Computed properties of VCo2 (Fd-3m)

VCo2 was built from WMn2 (Fd-3m; itself a constructed crystal) by replacing W by V, then replacing Mn by Co.

How was it computed?
VASP relaxed the cell in PBEsol, with PBE PAW potentials (V_sv, Co), a 500 eV cutoff, Gaussian smearing of 0.1 eV. A copy was also relaxed with the machine-learned potential MACE-MPA-0.

Computing times, on virtual CPUs of a shared Intel Xeon server
Method | k-points | One run
PBEsol (VASP) | 10×10×10 | not given
RPA@PBEsol (VASP) | n/a | not given
MACE-MPA-0 | n/a | under 1 s on 1 CPU
PBEsol+DMFT (w2dynamics) | 16×16×16 | 9.7 min on 8 CPUs
One run is the wall time to compute the 6-atom cell from scratch, at fixed geometry with those k-points, plus any analysis of its bands, orbitals and charges, which differs between methods. The RPA's time for a cell covers about twenty starts of its program, on the primitive cell and several k-meshes, which count as one run. DMFT's k-points and times are for primitive cells, which can have fewer atoms, and one run covers its bands and all the iterations of its loop.

A machine-learned potential finds that this structure, once disturbed, distorts and gains at least 37 meV per atom. The properties listed below are for a state with no moment on Co. The density of states is a broadened average over interpolated bands, and can be 20% or more from the value at the Fermi level itself.

Where are the atoms?
The crystal is cubic (Fd-3m). Its primitive cell in POSCAR format:
VCo2
1.0
0 3.209 3.209
3.209 0 3.209
3.209 3.209 0
Co V
4 2
Direct
0.125 0.125 0.125
0.625 0.125 0.125
0.125 0.125 0.625
0.125 0.625 0.125
0.75 0.75 0.75
0.5 0.5 0.5

What is known of its stability?
At 0 K, MACE-MPA-0 finds it unstable, with imaginary vibration at the zone centre (down to 56i cm⁻¹). The RPA's numerical error is about 5 meV per atom in a crystal with a clear gap and 15 in one without (40 in a magnetic metal), or at times three times that, so it doesn't resolve smaller differences. Its formation energies count from magnetic elements whose own energies can be 0.1 to 0.2 eV per atom off. In RPA@PBEsol (VASP), at the PBEsol geometry and so with some strain energy, this crystal's formation energy from the elements is 0.058 eV/atom.

What does the calculation predict?
Property | PBEsol | MACE-MPA-0
Formation energy (eV/atom) | −0.058 | −0.031
Volume per atom (Å³) | 11.01 | 11.68
Bulk modulus (GPa) | 262 | 168
Density of states at E_F (states/eV per atom) | 1.94 | n/a
Shear modulus (GPa) | 130 | 86
Debye temperature from elasticity (K) | 583 | 481

It has no band gap in PBEsol, and the states at the Fermi level are mainly Co d and V d. Dynamical mean-field theory (PBEsol+DMFT in w2dynamics; U = 7.3 eV and J = 0.88 eV on Co d; U = 4.9 eV and J = 0.64 eV on V d) describes the paramagnet at 600 K. Such results depend on U and J. The paramagnet is a Fermi liquid. It has a mass enhancement of 1.5 and no large unscreened d moment.